Relaxed structures: I-43d Sc4C3(110) on F-43m SiC(110)

2 cells of Sc4C3(110) on 6 of SiC(110), with [001] along [1-1-1]; the film is strained by +4.7% and +4.7% in the plane and −2.4% along its normal. The learned potential PET-MAD placed the film on the substrate, for up to three pairs of terminations. DFT then relaxed up to 6 Å on each side of the interface, with the rest of the substrate held and the rest of the film rigid, and the same atoms of each slab alone.

The interface (126 C, 72 Sc and 72 Si atoms), relaxed in r2SCAN+rVV10:
270
Lattice="6.1523 4.3503 0 -6.1523 8.7007 0 0 0 53.76" pbc="T T F"
C -0.002 1.129 6.871
C -3.079 5.479 6.871
C -0.002 5.479 6.871
C 3.074 5.479 6.871
C -3.079 9.83 6.871
C -0.002 9.83 6.871
Si 1.534 1.952 7.108
Si -1.542 6.303 7.108
Si 1.534 6.303 7.108
Si 4.61 6.303 7.108
Si -1.542 10.653 7.108
Si 1.534 10.653 7.108
Si -0.001 0.003 8.34
Si -3.077 4.353 8.34
Si -0.001 4.353 8.34
Si 3.075 4.353 8.34
Si -3.077 8.703 8.34
Si -0.001 8.703 8.34
C -1.54 3.291 8.378
C 1.536 3.291 8.378
C 4.612 3.291 8.378
C -4.616 7.641 8.378
C -1.54 7.641 8.378
C 1.536 7.641 8.378
C -0.002 1.084 9.922
Si 1.537 2.173 9.948
C -3.078 5.435 9.922
C -0.002 5.435 9.922
C 3.075 5.435 9.922
Si -1.539 6.523 9.948
Si 1.537 6.523 9.948
Si 4.613 6.523 9.948
C -3.078 9.785 9.922
C -0.002 9.785 9.922
Si -1.539 10.874 9.948
Si 1.537 10.874 9.948
Si -0.001 0.002 11.463
C -1.54 3.267 11.467
C 1.537 3.267 11.467
C 4.613 3.267 11.467
Si -3.077 4.353 11.463
Si -0.001 4.353 11.463
Si 3.075 4.353 11.463
C -4.616 7.617 11.467
C -1.54 7.617 11.467
C 1.536 7.617 11.467
Si -3.077 8.703 11.463
Si -0.001 8.703 11.463
C 0 1.088 13.001
Si -1.538 2.175 13.001
Si 1.538 2.175 13.001
C -3.076 5.438 13.001
C 0 5.438 13.001
C 3.076 5.438 13.001
Si -4.614 6.526 13.001
Si -1.538 6.525 13.001
Si 1.538 6.525 13.001
C -3.076 9.788 13.001
C 0 9.788 13.001
Si -1.538 10.876 13.001
Si 0 0 14.539
C -1.538 3.263 14.539
C 1.538 3.263 14.539
C 4.614 3.263 14.539
Si -3.076 4.35 14.539
Si 0 4.35 14.539
Si 3.076 4.35 14.539
C -4.614 7.613 14.539
C -1.538 7.613 14.539
C 1.538 7.613 14.539
Si -3.076 8.701 14.539
Si 0 8.701 14.539
C 0 1.088 16.078
Si -1.538 2.175 16.078
Si 1.538 2.175 16.078
C -3.076 5.438 16.078
C 0 5.438 16.078
C 3.076 5.438 16.078
Si -4.614 6.526 16.078
Si -1.538 6.525 16.078
Si 1.538 6.525 16.078
C -3.076 9.788 16.078
C 0 9.788 16.078
Si -1.538 10.876 16.078
Si 0 0 17.616
C -1.538 3.263 17.616
C 1.538 3.263 17.616
C 4.614 3.263 17.616
Si -3.076 4.35 17.616
Si 0 4.35 17.616
Si 3.076 4.35 17.616
C -4.614 7.613 17.616
C -1.538 7.613 17.616
C 1.538 7.613 17.616
Si -3.076 8.701 17.616
Si 0 8.701 17.616
C -3.074 5.439 19.119
C -0.001 5.436 19.148
Si -4.62 6.532 19.143
Si -1.54 6.525 19.134
C 0.001 9.797 19.142
C 0.007 1.093 19.17
Si -1.528 2.167 19.171
Si 1.552 2.178 19.162
C 3.076 5.435 19.202
Si 1.54 6.521 19.163
C -3.074 9.784 19.152
Si -1.547 10.885 19.164
C -1.524 7.622 20.645
Si 3.083 8.679 20.621
C -1.521 3.248 20.733
C 1.539 3.256 20.716
C 4.61 3.288 20.71
Si 0.026 4.343 20.669
Si 6.141 4.362 20.73
C -4.635 7.629 20.667
C 1.552 7.608 20.693
Si -3.075 8.706 20.721
Si 0.003 8.703 20.666
Si 3.074 4.361 20.792
C -3.073 5.499 22.027
Si -1.531 6.535 22.147
Si 1.535 2.088 22.239
C 0.056 5.494 22.203
C -0.033 9.75 22.2
C -3.072 9.811 22.184
Si -1.546 10.875 22.228
Si 1.5 10.859 22.16
C -0.01 1.016 22.348
Si -1.495 2.163 22.323
Si 1.569 6.608 22.301
C 3.082 5.48 22.481
Si 0.076 4.237 23.525
Si -3.054 4.582 23.581
C 1.51 3.161 23.748
C -4.598 7.49 23.731
Si -0.138 8.6 23.741
C -1.512 3.493 23.819
C -1.555 7.418 23.753
C 1.571 7.797 23.805
C -1.591 11.806 23.865
Si -0.003 12.874 23.985
Si 3.039 4.116 24.067
Sc -2.686 9.676 24.423
Si -3.078 6.871 24.578
Sc 3.114 6.699 24.913
C -0.6 9.42 25.284
C -0.014 0.561 25.672
Sc 0.982 2.505 25.824
Sc 1.492 9.296 25.798
C 2.721 4.775 25.888
C -3.209 6.79 26.352
Sc -1.078 11.32 26.379
Sc -1.359 4.761 26.599
C -3.153 10.239 26.818
C 3.002 7.909 26.874
Sc -1.452 8.12 26.906
Sc 4.666 5.616 27.137
Sc -4.512 8.512 27.078
Sc 1.479 6.299 27.272
C -0.052 3.178 27.803
Sc 2.561 3.521 27.895
C 0.182 9.788 27.915
Sc -3.759 5.821 28.197
C -0.746 6.399 28.299
C 4.899 3.866 28.455
Sc -2.356 9.914 29.137
C 2.363 5.856 29.201
Sc 3.763 7.627 29.175
C -3.803 8.093 29.25
Sc 0.491 1.697 29.526
Sc 0.452 8.196 29.493
Sc 0.327 4.861 29.615
Sc 0.278 11.445 29.646
C 2.389 2.664 30.187
Sc -2.212 6.82 30.249
C 2.389 9.19 30.187
Sc 3.831 4.516 30.282
C -0.993 2.707 30.918
C -0.993 9.233 30.918
C 0.091 5.904 31.648
Sc 2.262 6.65 31.649
Sc -3.89 8.825 31.649
C 0.091 12.43 31.648
Sc 1.46 3.35 32.117
Sc 1.46 9.875 32.117
Sc -1.614 4.438 32.194
Sc -1.614 10.964 32.194
Sc -0.811 1.209 32.659
C 3.165 4.818 32.664
C -2.987 6.993 32.664
Sc -0.811 7.734 32.659
C 2.07 1.613 33.395
C 2.07 8.139 33.395
C -0.697 3.761 34.133
Sc 0.735 5.556 34.133
Sc -5.417 7.731 34.133
C -0.697 10.286 34.133
Sc 3.508 3.724 34.598
Sc -2.644 5.899 34.598
Sc 3.504 6.988 34.674
Sc -2.648 9.163 34.674
Sc 0.729 2.293 35.14
C 5.465 4.84 35.15
C -0.688 7.015 35.15
Sc 0.729 8.818 35.14
C 2.083 4.883 35.88
C -4.069 7.058 35.88
Sc -0.814 4.474 36.611
C 3.167 8.079 36.61
C -2.985 10.255 36.61
Sc -0.814 11 36.611
Sc 4.536 5.525 37.079
Sc -1.616 7.7 37.079
Sc 1.462 6.614 37.156
Sc -4.69 8.789 37.156
C 0.089 2.643 37.627
Sc 2.265 3.384 37.622
Sc -3.888 5.559 37.622
C 0.089 9.169 37.627
C 5.146 3.788 38.358
C -1.006 5.964 38.358
Sc -2.341 3.38 39.096
C 2.38 5.936 39.095
C -3.773 8.111 39.095
Sc -2.341 9.906 39.096
Sc 0.432 1.549 39.561
Sc 0.428 4.813 39.636
Sc 0.432 8.074 39.561
Sc 0.428 11.339 39.636
C 2.389 2.664 40.112
Sc 3.805 4.468 40.103
Sc -2.347 6.643 40.103
C 2.389 9.19 40.112
C -0.993 2.707 40.843
C -0.993 9.233 40.843
C 0.091 5.904 41.573
Sc 2.262 6.65 41.574
Sc -3.89 8.825 41.574
C 0.091 12.43 41.573
Sc 1.417 3.285 42.076
Sc -1.572 4.46 42.113
Sc 1.417 9.811 42.076
Sc -1.572 10.985 42.113
Sc -0.853 1.205 42.542
Sc -0.853 7.73 42.542
C 3.115 4.812 42.571
C -3.037 6.987 42.571
C 2.022 1.552 43.446
C 2.022 8.078 43.446
C -0.474 3.647 43.868
Sc 0.855 5.593 43.938
Sc -5.297 7.768 43.938
C -0.474 10.173 43.868
Sc 3.345 3.722 44.544
Sc -2.808 5.897 44.544
Sc 3.71 7.015 44.575
Sc -2.442 9.19 44.575
Sc 0.592 2.106 45.136
Sc 0.592 8.631 45.136
C 5.258 4.726 45.217
C -0.894 6.901 45.217
C 1.969 4.899 45.777
C -4.183 7.074 45.777
Sc -0.357 4.77 46.231
Sc -0.357 11.296 46.231
C -1.823 3.239 46.544
C -1.823 9.764 46.544
Sc 3.83 5.556 46.932
Sc -2.322 7.731 46.932

The strained slab of I-43d Sc4C3(110) alone (54 C and 72 Sc atoms), relaxed in r2SCAN+rVV10:
126
Lattice="6.1523 4.3503 0 -6.1523 8.7007 0 0 0 35.84" pbc="T T F"
Sc 3.242 6.556 6.882
Sc -2.899 8.769 6.871
C -0.822 2.277 7.275
C -0.817 8.893 7.273
Sc 1.24 9.356 7.732
Sc 1.208 2.802 7.777
C 2.386 4.879 8.104
C -3.679 7.058 8.098
Sc -1.121 4.387 8.579
Sc -1.131 10.896 8.571
C 2.954 7.998 8.706
C -3.218 10.177 8.725
Sc 4.617 5.733 9.139
Sc -1.554 7.893 9.118
Sc 1.453 6.439 9.307
Sc -4.687 8.583 9.293
C 0.129 9.55 9.937
C 0.075 3.016 9.957
Sc 2.504 3.561 9.97
Sc -3.686 5.704 9.979
C 5.105 3.853 10.336
C -0.994 6.067 10.338
Sc -2.341 9.87 11.245
Sc -2.324 3.335 11.252
C 2.412 5.891 11.253
C -3.751 8.068 11.251
Sc 0.506 1.643 11.632
Sc 0.494 8.166 11.632
Sc 0.377 4.817 11.692
Sc 0.368 11.342 11.69
C 2.422 2.671 12.233
C 2.422 9.197 12.233
Sc 3.896 4.514 12.279
Sc -2.256 6.69 12.268
C -0.96 2.714 12.963
C -0.96 9.24 12.963
C 0.124 5.911 13.693
Sc 2.296 6.656 13.694
Sc -3.857 8.832 13.694
C 0.124 12.437 13.693
Sc 1.493 3.357 14.162
Sc -1.581 4.445 14.239
Sc 1.493 9.882 14.162
Sc -1.581 10.971 14.239
Sc -0.778 1.216 14.705
C 3.198 4.825 14.71
C -2.954 7 14.71
Sc -0.778 7.741 14.705
C 2.103 1.62 15.441
C 2.103 8.146 15.441
C -0.663 3.767 16.178
Sc 0.768 5.562 16.178
Sc -5.384 7.738 16.178
C -0.663 10.293 16.178
Sc 3.542 3.731 16.644
Sc -2.611 5.906 16.644
Sc 3.538 6.995 16.719
Sc -2.615 9.17 16.719
Sc 0.763 2.3 17.186
C 5.498 4.846 17.195
C -0.654 7.021 17.195
Sc 0.763 8.825 17.186
C 2.117 4.889 17.926
C -4.036 7.064 17.926
Sc -0.781 4.481 18.657
C 3.2 8.086 18.656
C -2.952 10.261 18.656
Sc -0.781 11.007 18.657
Sc 4.569 5.532 19.125
Sc -1.583 7.707 19.125
Sc 1.495 6.62 19.202
Sc -4.657 8.795 19.202
C 0.122 2.65 19.672
Sc 2.298 3.391 19.667
Sc -3.854 5.566 19.667
C 0.122 9.175 19.672
C 5.18 3.795 20.403
C -0.973 5.97 20.403
Sc -2.308 3.387 21.141
C 2.413 5.943 21.14
C -3.739 8.118 21.14
Sc -2.308 9.913 21.141
Sc 0.466 1.555 21.606
Sc 0.466 8.081 21.606
Sc 0.462 4.82 21.682
Sc 0.462 11.345 21.682
Sc 3.839 4.475 22.148
Sc -2.314 6.65 22.148
C 2.422 2.671 22.158
C 2.422 9.197 22.158
C -0.96 2.714 22.888
C -0.96 9.24 22.888
C 0.124 5.911 23.618
Sc 2.296 6.656 23.619
Sc -3.857 8.832 23.619
C 0.124 12.437 23.618
Sc 1.45 3.292 24.122
Sc 1.45 9.818 24.122
Sc -1.538 4.467 24.159
Sc -1.538 10.992 24.159
Sc -0.819 1.212 24.588
C 3.149 4.818 24.617
C -3.004 6.993 24.617
Sc -0.819 7.737 24.588
C 2.056 1.559 25.491
C 2.056 8.085 25.491
C -0.441 3.654 25.913
C -0.441 10.18 25.913
Sc 0.888 5.6 25.983
Sc -5.264 7.775 25.983
Sc 3.378 3.729 26.589
Sc -2.774 5.904 26.589
Sc 3.744 7.022 26.621
Sc -2.409 9.197 26.621
Sc 0.626 2.113 27.182
Sc 0.626 8.638 27.182
C 5.291 4.733 27.263
C -0.861 6.908 27.263
C 2.002 4.906 27.822
C -4.15 7.081 27.822
Sc -0.323 4.777 28.276
Sc -0.323 11.302 28.276
C -1.79 3.246 28.589
C -1.79 9.771 28.589
Sc 3.864 5.562 28.977
Sc -2.288 7.737 28.977

The strained slab of I-43d Sc4C3(110) alone (54 C and 72 Sc atoms), relaxed in r2SCAN+rVV10:
126
Lattice="6.1523 4.3503 0 -6.1523 8.7007 0 0 0 35.84" pbc="T T F"
Sc 1.788 5.533 6.454
Sc -0.879 12.276 6.766
Sc -0.586 2.15 7.172
C 3.727 5.194 7.256
Sc -0.693 8.426 7.563
C 0.791 6.578 8.05
C -5.616 9.026 8.017
C -1.109 10.616 8.16
Sc -3.396 9.606 8.544
Sc 3.042 6.948 8.831
C -0.953 3.395 8.905
Sc -1.997 5.573 9.137
C -1.978 7.846 9.141
Sc 3.924 3.817 9.248
Sc 0.802 11.412 9.175
Sc 0.875 4.605 9.268
Sc 0.033 1.571 9.923
C 2.189 2.523 9.865
C 2.336 8.819 9.896
Sc 0.238 7.717 10.019
C -2.83 7.933 10.289
C 3.43 5.538 10.593
C -0.118 5.576 11.132
C -0.087 11.989 11.145
Sc -1.545 10.179 11.176
Sc -1.528 3.68 11.282
Sc 1.858 9.856 11.721
Sc 1.899 3.363 11.81
Sc -4.264 8.749 11.753
Sc 1.963 6.551 11.855
C -0.067 2.188 12.258
Sc 4.69 4.736 12.277
Sc -1.508 6.946 12.295
C -0.067 8.713 12.258
C -2.838 4.32 12.989
C -2.838 10.845 12.989
Sc 0.059 4.728 13.72
C 2.231 5.473 13.719
C -3.922 7.648 13.719
Sc 0.059 11.253 13.72
Sc 0.862 1.502 14.188
Sc 0.862 8.028 14.188
Sc 3.936 6.939 14.265
Sc -2.217 9.114 14.265
Sc 3.133 3.643 14.73
C 5.309 4.384 14.735
Sc -3.02 5.818 14.73
C -0.844 6.559 14.735
C 0.251 3.239 15.466
C 0.251 9.764 15.466
Sc 1.586 5.822 16.204
C 3.018 7.617 16.204
Sc -4.566 7.997 16.204
C -3.134 9.792 16.204
Sc -1.183 4.389 16.745
Sc 4.965 5.479 16.669
Sc -1.187 7.654 16.669
Sc -1.183 10.915 16.745
Sc 1.592 2.559 17.211
C 3.009 4.363 17.221
C -3.143 6.538 17.221
Sc 1.592 9.085 17.211
C 0.238 6.495 17.951
C -5.914 8.67 17.951
C -0.846 3.298 18.681
Sc 3.135 6.903 18.683
Sc -3.017 9.078 18.683
C -0.846 9.824 18.681
Sc 3.938 3.677 19.15
Sc 0.859 4.764 19.227
Sc -2.215 5.853 19.15
Sc 0.859 11.289 19.227
Sc 0.057 1.468 19.693
C 2.232 2.209 19.698
Sc 0.057 7.993 19.693
C 2.232 8.735 19.698
C 3.327 5.414 20.429
C -2.825 7.589 20.429
Sc -1.49 3.647 21.167
C -0.058 5.442 21.166
Sc -1.49 10.172 21.167
C -0.058 11.967 21.166
Sc 1.889 3.303 21.632
Sc 1.889 9.829 21.632
Sc 1.893 6.565 21.707
Sc -4.259 8.74 21.707
C -0.067 2.188 22.183
Sc 4.668 4.734 22.174
Sc -1.484 6.91 22.174
C -0.067 8.713 22.183
C -2.838 4.32 22.914
C -2.838 10.845 22.914
Sc 0.059 4.728 23.645
C 2.231 5.473 23.644
C -3.922 7.648 23.644
Sc 0.059 11.253 23.645
Sc 0.851 1.506 24.09
Sc 0.851 8.031 24.09
Sc 4.009 6.953 24.161
Sc -2.143 9.129 24.161
C 5.282 4.398 24.622
C -0.87 6.573 24.622
Sc 3.16 3.584 24.663
Sc -2.993 5.76 24.663
C 0.089 3.172 25.343
C 0.089 9.698 25.343
C 3.043 7.737 25.95
C -3.11 9.912 25.95
Sc 1.693 5.944 26.061
Sc -4.459 8.119 26.061
Sc 4.868 5.401 26.561
Sc -1.284 7.576 26.561
Sc -1.227 4.312 26.891
Sc -1.227 10.837 26.891
Sc 1.523 2.478 27.023
Sc 1.523 9.003 27.023
C 2.861 4.371 27.141
C -3.292 6.546 27.141
C 0.322 6.585 27.831
C -5.831 8.76 27.831
C -0.046 3.212 28.469
C -0.046 9.737 28.469
Sc 1.353 4.859 28.786
Sc -4.799 7.035 28.786
Sc -0.394 1.387 29.325
Sc -0.394 7.913 29.325
